Relaxed structures: amorphous Si58Zr24Al18 oxide

A learned potential made each cell by melting and quenching, and DFT then relaxed it at 0 K.

A cell of the glass, with its volume free (Al6O65Si20Zr8), relaxed in r2SCAN+rVV10:
99
Lattice="11.2551 0 0 0 11.2551 0 0 0 11.2551" pbc="T T T"
O 9.739 1.5 0.073
O 1.832 9.643 0.344
Al 11.11 0.504 0.367
Si 4.862 7.015 0.377
O 7.427 2.506 0.572
O 8.817 7.012 0.57
O 9.547 4.038 0.758
O 4.049 8.359 0.762
Si 9.012 2.561 1.019
Zr 5.593 4.002 1.001
O 0.526 5.698 1.005
Zr 9.036 8.897 1.163
O 10.597 10.319 1.21
O 1.164 1.104 1.342
Zr 1.989 2.832 1.305
O 3.909 2.965 1.352
O 4.868 5.826 1.469
Al 0.859 9.511 1.749
O 11.038 8.071 1.96
Si 0.044 6.512 2.276
O 9.112 2.089 2.544
O 7.615 9.354 2.476
O 6.518 3.827 2.739
O 9.908 5.938 2.934
O 1.511 3.701 3.07
O 1.706 9.784 3.206
O 1.121 6.311 3.498
Si 6.836 9.642 3.864
O 5.267 9.188 4.047
O 6.76 0.042 4.061
Al 8.725 2.462 4.108
Si 1.423 4.858 4.156
Si 6.722 4.075 4.275
O 8.43 4.358 4.385
Si 9.641 5.508 4.437
O 7.053 2.475 4.816
Si 1.71 9.611 4.78
O 11.009 4.552 4.894
O 5.715 4.982 5.022
O 7.586 8.871 5.062
Si 6.263 1.045 5.221
O 9.817 2.071 5.308
O 2.548 4.994 5.267
O 3.016 8.781 5.336
O 0.359 8.888 5.29
O 9.367 6.716 5.426
O 4.746 1.456 5.505
Si 4.626 8.798 5.505
O 1.735 11.125 5.468
O 0.99 2.527 5.773
Si 10.768 3.172 5.96
O 5.324 7.418 6.066
Si 1.397 1.086 6.41
Zr 4.178 5.38 6.374
Zr 7.53 7.375 6.428
O 6.888 0.515 6.628
O 4.971 9.95 6.622
O 7.585 5.412 6.941
Zr 10.722 8.101 6.859
Al 4.234 2.004 7.095
O 4.471 3.692 7.285
O 10.123 3.79 7.265
O 2.578 1.508 7.444
O 0.242 6.364 7.36
O 0.179 0.871 7.508
O 8.859 8.299 7.471
Si 5.895 10.862 7.565
O 3.452 6.545 7.795
O 0.144 9.515 8.135
O 4.941 0.772 8.3
O 1.419 4.083 8.289
Zr 8.634 4.715 8.435
O 6.807 9.937 8.522
Si 0.689 5.488 8.634
O 9.291 11.049 8.641
Si 10.896 10.96 8.577
Zr 1.327 2.306 9.195
O 7.828 3.059 9.163
Si 3.102 6.993 9.296
O 8.082 6.415 9.357
O 10.572 5.165 9.528
Si 7.995 10.554 9.486
O 1.608 6.404 9.609
O 3.157 8.598 9.555
O 0.353 0.386 9.892
O 7.219 0.605 10.034
Al 4.401 1.041 10.07
O 2.896 1.916 10.155
Si 7.062 2.183 10.259
O 4.156 6.309 10.323
O 5.463 2.44 10.401
O 8.452 9.605 10.68
O 4.171 10.743 10.751
O 0.807 3.356 10.907
Si 7.58 6.477 10.89
Si 3.298 9.407 10.995
Al 10.896 4.678 11.198
O 6.961 5.012 11.167
O 6.355 7.521 11.196

A cell of the glass, with its volume free (Al6O65Si20Zr8), relaxed in r2SCAN+rVV10:
99
Lattice="10.8694 0 0 0 10.8694 0 0 0 10.8694" pbc="T T T"
Zr 1.299 7.177 0.042
Si 9.204 5.393 0.124
Si 6.69 1.381 0.287
Si 2.28 1.54 0.402
O 10.697 5.901 0.357
O 0.82 0.877 0.873
O 3.009 2.846 0.995
O 7.937 1.209 1.238
O 5.354 1.458 1.19
O 5.125 7.144 1.211
Al 9.688 1.178 1.252
Si 2.498 4.35 1.251
O 8.526 4.707 1.408
O 3.042 0.321 1.522
O 0.01 8.229 1.519
O 2.537 7.47 1.64
Zr 1.311 9.93 1.733
O 8.148 8.679 1.925
O 3.727 5.125 1.99
O 10.111 10.442 2.127
Si 4.576 0.427 2.176
O 1.234 4.429 2.187
Si 3.845 6.716 2.186
O 5.249 9.851 2.341
Si 9.641 8.884 2.414
O 10.111 2.295 2.542
Zr 6.466 8.207 2.898
Si 8.398 5.209 2.991
O 7.253 6.335 3.059
O 9.868 5.686 3.477
O 4.275 1.211 3.571
O 4.385 7.141 3.638
O 1.823 9.373 3.561
Al 0.542 4.965 3.65
O 1.055 0.945 3.968
Si 10.651 1.996 3.995
O 7.988 3.937 3.961
O 9.836 8.569 4.011
O 0.455 3.388 4.635
O 1.861 5.624 4.71
O 6.741 8.828 4.678
Si 1.567 10.458 4.723
O 9.573 1.397 5.035
Si 4.099 0.947 5.149
Si 7.5 3.933 5.493
Zr 3.642 6.653 5.501
O 2.93 10.745 5.49
Si 10.073 8.893 5.58
O 5.465 0.377 5.757
O 6.149 3.124 5.76
O 0.451 9.94 5.758
O 3.504 2.294 5.89
O 7.234 5.508 5.905
Al 5.832 9.566 5.925
Zr 1.927 3.951 6.06
O 3.856 4.746 6.058
O 4.421 8.474 6.095
O 8.835 9.701 6.238
Al 8.887 0.537 6.292
O 10.511 7.61 6.477
O 8.561 3.395 6.626
Al 4.72 3.316 6.682
O 2.303 7.186 6.913
O 0.468 5.179 7.06
Si 0.766 6.785 7.276
Si 6.815 5.966 7.372
O 5.273 6.464 7.403
O 6.137 9.521 7.708
O 8.133 0.913 7.814
O 7.867 7.035 7.949
O 2.246 3.71 7.983
Zr 4.458 8.343 8.145
O 10.566 2.589 8.16
O 2.98 9.626 8.298
O 4.869 3.207 8.409
O 6.996 4.64 8.43
Zr 8.546 2.93 8.53
Al 7.319 10.426 8.72
O 0.696 0.184 8.823
O 0.735 6.76 8.921
Zr 0.861 4.439 9.126
Si 0.114 1.581 9.395
Si 5.837 3.936 9.42
Si 7.763 7.698 9.432
O 8.329 9.172 9.415
Si 2.084 10.365 9.374
O 9.48 4.378 9.709
O 6.094 7.698 9.723
O 3.652 7.26 9.821
O 6.471 0.323 9.983
O 2.92 0.743 9.985
O 9.612 1.5 10.245
O 1.188 2.576 10.16
O 6.831 2.862 10.199
O 5.293 5.137 10.348
O 8.291 6.649 10.521
Si 5.017 6.726 10.508
O 1.637 9.284 10.554
O 2.174 5.127 10.688

A cell of the glass, with its volume free (Al6O67Si20Zr9), relaxed in r2SCAN+rVV10:
102
Lattice="11.486 0 0 0 11.486 0 0 0 11.486" pbc="T T T"
O 7.729 2.557 0.102
O 3.599 10.847 0.175
Al 10.656 5.597 0.306
O 6.87 6.697 0.254
Si 8.105 7.748 0.278
Si 9.068 3.306 0.49
O 9.621 7.05 0.469
Al 6.128 2.785 0.673
O 10.211 2.155 0.762
O 6.123 10.965 0.858
O 2.766 1.499 1.385
O 6.125 4.411 1.519
O 0.449 8.438 1.504
Si 1.864 2.825 1.591
O 0.306 5.449 1.584
O 8.102 8.654 1.607
Si 2.997 11.395 1.596
O 4.201 6.681 1.65
O 8.78 4.285 1.821
O 10.778 11.019 1.832
Zr 2.113 5.959 2.007
O 5.936 1.792 2.202
O 2.714 4.063 2.163
O 1.806 10.553 2.221
Si 5.734 0.159 2.259
Si 0.327 9.855 2.291
O 0.624 2.491 2.496
Si 7.385 4.752 2.521
O 4.228 11.281 2.673
Zr 10.59 1.255 2.808
O 7.345 6.321 2.948
Al 8.241 7.831 3.127
O 8.761 1.757 3.392
Zr 5.243 7.119 3.361
O 6.722 11.301 3.493
O 2.057 6.906 3.749
O 11.356 9.66 3.842
O 7.099 3.954 3.878
O 6.818 8.619 3.906
Zr 7.065 2.057 4.158
O 4.079 8.434 4.15
O 9.512 7.905 4.274
O 4.799 5.671 4.572
Si 7.11 10.083 4.553
O 11.155 1.162 4.697
Si 10.124 9.296 4.811
O 8.731 10.322 4.766
Si 2.724 7.868 4.918
O 1.899 9.073 5.565
O 6.288 10.397 5.836
O 6.817 2.107 6.105
Si 4.144 5.613 6.098
Si 0.06 1.68 6.172
O 3.25 6.968 6.164
O 10.521 9.643 6.336
O 0.705 3.114 6.364
O 3.211 4.375 6.481
O 0.995 0.539 6.825
O 10.039 1.692 6.984
Al 1.589 4.401 7.096
O 0.773 5.965 7.075
Zr 1.977 10.364 7.091
O 5.377 5.715 7.15
Zr 9.225 10.861 7.34
O 3.854 10.826 7.362
Si 6.964 1.872 7.695
O 5.295 8.294 7.802
Zr 5.681 10.204 7.763
O 7.333 0.301 7.87
O 10.071 4.367 7.912
O 8.014 9.314 7.886
Si 9.736 2.833 8.22
Si 5.722 6.822 8.28
O 5.545 2.203 8.449
O 8.119 2.742 8.395
O 7.327 6.803 8.516
O 9.845 7.464 8.543
Zr 11.103 5.919 8.577
Si 8.367 8.013 8.811
O 10.321 11.059 8.847
O 1.264 9.952 8.882
O 1.365 4.399 8.998
O 10.587 2.324 9.457
O 3.26 2.86 9.694
O 4.953 6.455 9.661
Si 4.825 2.576 9.817
O 5.513 10.538 9.764
Si 0.097 10.602 9.809
Si 2.238 4.001 10.293
O 8.153 8.521 10.352
O 0.158 6.541 10.609
O 0.619 0.37 10.693
O 5.445 3.773 10.735
O 10.915 9.478 10.707
Al 11.372 1.904 10.893
O 5.162 1.423 10.991
O 9.772 4.374 10.981
Si 5.086 11.214 11.096
O 2.948 5.137 11.203
O 1.287 3.103 11.429
Zr 5.101 5.749 11.46
Al 11.142 8.03 11.479

A cell of the glass, with its volume free (Al6O65Si20Zr8), relaxed in r2SCAN+rVV10:
99
Lattice="11.1245 0 0 0 11.1245 0 0 0 11.1245" pbc="T T T"
O 10.45 2.025 0.022
O 1.312 3.624 0.029
Si 2.417 0.258 0.243
Al 8.643 1.919 0.306
O 3.683 10.388 0.423
O 8.197 0.312 0.608
Si 2.303 4.815 0.624
Zr 7.394 9.674 0.69
Si 0.909 9.025 0.786
O 2.327 8.463 1.328
Si 4.778 3.087 1.456
O 3.428 4.021 1.502
O 1.483 5.835 1.556
O 1.929 0.946 1.672
O 8.855 2.718 1.877
O 8.655 8.836 2.025
Zr 11.104 2.175 2.082
O 0.086 9.353 2.143
O 4.529 1.712 2.244
O 5.991 3.934 2.17
O 5.984 8.842 2.224
O 0.21 3.895 2.636
Al 7.665 3.583 2.765
Zr 3.445 8.263 2.918
Al 3.164 0.969 2.966
Si 9.91 8.834 2.972
Zr 0.774 5.796 3.387
O 5.123 6.693 3.394
O 7.793 5.199 3.45
O 10.178 7.292 3.517
O 10.539 1.075 3.602
Si 6.194 7.994 3.591
O 3.528 10.453 3.673
O 2.115 7.4 3.876
O 2.371 1.964 4.133
O 7.019 2.982 4.289
Zr 5.789 4.89 4.299
Al 8.817 6.353 4.284
O 7.536 7.601 4.346
O 9.719 9.789 4.281
O 2.024 4.67 4.362
O 5.872 0.292 4.553
O 10.23 5.105 4.606
O 5.145 8.804 4.641
Si 10.014 0.159 4.797
Si 2.769 3.343 4.836
O 4.357 3.63 4.782
Si 4.728 10.365 4.843
Al 6.827 1.542 5.187
O 8.611 0.861 5.428
O 10.996 0.144 6.071
Si 9.947 4.636 6.116
O 6.196 5.52 6.167
O 8.75 5.811 6.279
O 9.403 3.155 6.382
O 2.253 3.251 6.422
O 4.229 10.601 6.358
O 2.34 6.018 6.676
Si 8.619 1.819 6.875
O 7.022 1.976 6.897
O 2.521 8.743 6.941
O 0.11 4.819 7.031
Si 1.698 4.627 7.211
Si 7.363 5.786 7.237
Si 3.195 10.115 7.499
O 2.173 0.264 7.687
Si 2.503 7.288 7.67
Zr 0.018 0.219 8.024
O 9.31 1.071 8.094
O 4.659 2.615 8.237
O 7.635 4.505 8.235
O 7.316 7.101 8.172
O 3.877 7.017 8.443
Zr 2.787 2.2 8.484
O 2.151 4.146 8.671
O 1.267 7.267 8.698
O 11.017 9.524 8.668
O 9.796 7.206 8.826
O 0.622 2.033 8.923
O 3.826 9.83 8.949
Si 11.096 8.026 9.28
Zr 5.949 3.51 9.398
Si 8.302 7.268 9.51
O 10.341 4.201 9.602
Al 8.676 4.493 9.731
O 5.407 5.387 9.755
Si 4.258 6.509 9.933
Si 0.167 3.05 10.127
O 2.783 1.357 10.277
O 7.859 3.029 10.315
O 8.128 8.627 10.296
Si 4.527 9.554 10.399
O 8.206 5.969 10.461
O 5.962 10.185 10.491
O 3.029 5.769 10.674
O 4.586 7.927 10.705
O 0.111 8.053 10.903
O 5.187 2.814 11.047
O 1.148 10.405 11.031

A cell of the glass, with its volume free (Al6O63Si19Zr8), relaxed in r2SCAN+rVV10:
96
Lattice="10.9591 0 0 0 10.9591 0 0 0 10.9591" pbc="T T T"
O 8.822 10.767 0.031
Si 4.724 3.111 0.147
O 4.34 4.643 0.069
O 8.014 4.402 0.201
O 3.307 2.307 0.584
O 1.644 5.534 0.849
O 6.217 10.32 0.774
O 7.853 7.583 1.014
O 5.962 3.001 1.2
O 1.944 0.577 1.489
Si 7.315 3.886 1.568
O 3.796 9.381 1.772
Si 2.367 2.132 1.956
Si 5.36 9.78 2.026
O 0.847 2.69 2.067
Si 0.739 5.796 2.127
O 10.177 5.144 2.159
O 8.314 2.785 2.252
O 0.563 7.349 2.44
O 7.129 5.161 2.533
O 5.863 8.372 2.703
Zr 2.075 9.811 2.681
Zr 7.505 7.135 2.899
O 3.957 5.903 3.042
O 5.389 0.024 3.142
O 8.488 10.814 3.136
O 3.229 2.717 3.165
Zr 10.528 3.549 3.275
Al 8.07 1.496 3.447
O 1.343 4.943 3.47
O 0.081 9.649 3.492
O 8.861 8.317 3.852
O 2.867 0.024 3.966
O 2.346 8.251 4.04
Si 9.446 9.834 3.975
Al 0.58 7.958 4.066
Zr 3.314 4.494 4.168
Zr 4.32 7.556 4.217
O 9.503 2.095 4.272
Si 4.417 10.856 4.487
O 6.274 6.814 4.634
O 7.091 2.024 4.833
O 4.648 9.383 5.082
O 4.68 1.166 5.424
O 5.089 3.779 5.447
O 10.598 3.862 5.443
O 9.699 10.445 5.488
O 3.806 6.056 5.616
O 10.927 7.538 5.564
Si 5.765 2.306 5.729
Al 8.8 2.98 5.703
O 7.836 4.405 5.736
O 0.66 1.491 5.973
O 2.242 3.816 6.144
Zr 6.324 5.55 6.126
Si 0.771 3.096 6.336
Si 10.237 0.677 6.438
O 9.125 1.75 6.888
Si 0.137 7.157 7.098
O 6.19 2.274 7.316
O 1.625 6.517 7.274
O 7.472 6.665 7.313
Zr 3.043 5.346 7.463
O 10.062 5.989 7.479
O 2.478 9.849 7.844
O 0.383 3.21 7.895
O 4.987 6.014 7.858
O 10.645 10.954 7.899
O 4.779 0.266 7.986
Si 8.633 6.024 8.199
O 0.011 8.324 8.17
Al 0.899 9.727 8.486
Si 5.74 1.396 8.617
O 8.349 4.461 8.592
O 4.711 8.686 8.69
Si 3.848 10.077 8.657
Si 4.84 7.128 9.093
O 2.197 4.326 9.316
O 6.91 0.628 9.445
Si 0.797 3.492 9.419
O 3.336 6.657 9.535
O 8.704 6.788 9.631
O 5.055 2.446 9.659
Zr 10.08 0.697 9.792
O 7.392 9.032 9.763
O 9.088 2.331 9.914
Si 8.988 3.927 9.981
O 0.981 1.991 10.097
O 10.578 4.349 10.13
O 6.036 6.887 10.142
O 0.809 10.437 10.139
O 3.503 10.726 10.106
Si 7.514 7.547 10.408
Si 7.298 10.439 10.531
Al 2.12 0.629 10.649
Al 2.858 5.395 10.642

A cell of the glass, with its volume free (Al6O65Si20Zr8), relaxed in r2SCAN+rVV10:
99
Lattice="10.9679 0 0 0 10.9679 0 0 0 10.9679" pbc="T T T"
O 3.097 3.143 0.102
O 8.028 3.431 0.163
O 7.981 6.38 0.295
O 2.174 0.869 0.441
O 5.751 0.857 0.519
O 10.937 10.031 0.51
Si 9.115 2.446 0.691
O 5.933 4.863 0.918
Al 1.656 10.172 0.895
O 6.147 7.882 1.011
Zr 3.934 4.868 1.195
O 8.333 1.182 1.361
Si 6.785 0.849 1.769
O 10.129 3.203 1.761
Zr 1.97 2.454 1.964
O 6.946 10.308 2.222
O 2.255 4.291 2.264
Zr 6.728 6.427 2.285
O 10.814 5.643 2.385
O 1.806 7.502 2.407
O 1.693 10.389 2.642
O 3.608 1.8 2.785
O 4.512 6.298 2.836
O 6.234 1.872 2.905
Si 9.862 4.418 2.866
O 4.659 9.136 2.931
O 8.354 5.034 3.067
Si 0.469 6.951 3.084
Si 6.254 9.374 3.327
O 4.708 4.004 3.421
O 7.102 8.013 3.42
O 10.251 8.065 3.456
Si 4.864 2.381 3.621
Zr 3.35 7.957 3.622
O 0.936 1.809 3.726
Si 1.329 0.208 3.982
O 10.142 3.832 4.337
O 6.398 5.769 4.347
Si 4.822 5.371 4.446
O 0.747 6.73 4.742
O 6.173 10.183 4.674
O 0.071 10.63 4.836
O 2.664 0.264 4.892
Al 8.004 5.329 4.906
Si 10.257 7.526 5.024
Al 0.402 2.888 5.123
O 3.868 6.618 5.114
O 4.851 2.062 5.215
O 9.036 6.615 5.375
O 1.71 3.935 5.54
O 3.024 8.805 5.657
O 4.818 4.544 5.874
Si 3.042 10.384 6.219
O 7.769 4.388 6.308
O 10.508 8.535 6.323
Al 6.093 10.475 6.322
Si 4.718 3.073 6.497
O 7.416 0.633 6.612
O 10.901 1.921 6.585
Al 3.162 7.303 6.736
O 4.434 10.803 6.85
Zr 10.833 10.774 6.785
Si 2.267 4.287 6.999
O 1.738 10.584 7.204
O 3.322 3.065 7.35
O 6.463 9.095 7.314
O 2.862 5.707 7.385
O 5.948 2.874 7.529
Si 7.247 3.876 7.707
O 1.658 7.87 7.809
Si 0.052 7.993 7.831
Si 7.904 1.154 8.008
O 0.893 4.29 7.985
O 8.399 2.717 8.134
O 10.337 6.561 8.143
O 4.173 7.905 8.161
O 9.438 0.535 8.313
Si 5.62 8.604 8.558
Zr 10.648 2.576 8.69
O 10.558 9.306 8.665
O 7.011 4.836 8.941
Si 0.16 5.421 9.026
O 1.5 1.942 9.19
O 6.946 0.765 9.252
O 6.48 7.515 9.388
O 4.141 1.191 9.522
O 5.269 9.798 9.647
O 10.163 4.294 9.651
Zr 2.703 7.479 9.767
Si 5.496 0.396 9.96
O 1.126 6.221 10.002
Si 2.786 1.795 10.168
Zr 9.597 10.375 10.247
O 9.998 1.658 10.523
Al 7.239 4.858 10.648
O 8.221 9.058 10.634
Si 7.226 7.788 10.794
O 3.735 6.244 10.863
O 2.481 9.013 10.885
